Relaxed crystal structures

Rb2SiF6 (Fm-3m), relaxed in r2SCAN+rVV10:
{"group": "Fm-3m", "cell": {"a": 8.297}, "sites": [["Rb", "8c", 0.25, 0.25, 0.25], ["Si", "4a", 0, 0, 0], ["F", "24e", 0.2046, 0, 0]]}

K2SiF6 (Fm-3m), relaxed in r2SCAN+rVV10:
{"group": "Fm-3m", "cell": {"a": 7.937}, "sites": [["K", "8c", 0.25, 0.25, 0.25], ["Si", "4a", 0, 0, 0], ["F", "24e", 0.2136, 0, 0]]}

K2GeF6 (P-3m1), relaxed in r2SCAN+rVV10:
{"group": "P-3m1", "cell": {"a": 5.561, "c": 4.55}, "sites": [["K", "2d", "1/3", "2/3", 0.7018], ["Ge", "1a", 0, 0, 0], ["F", "6i", 0.1552, 0.8448, 0.222]]}

Li2SiF6 (Immm), relaxed in r2SCAN+rVV10:
{"group": "Immm", "cell": {"a": 7.044, "b": 5.455, "c": 6.008}, "sites": [["Li", "4f", 0.3011, 0.5, 0], ["Si", "2a", 0, 0, 0], ["F", "4i", 0, 0, 0.2851], ["F", "8n", 0.1691, 0.2167, 0]]}

Li2SnF6 (P-31m), relaxed in r2SCAN+rVV10:
{"group": "P-31m", "cell": {"a": 4.892, "c": 4.535}, "sites": [["Li", "2d", "1/3", "2/3", 0.5], ["Sn", "1a", 0, 0, 0], ["F", "6k", 0.3288, 0, 0.2539]]}
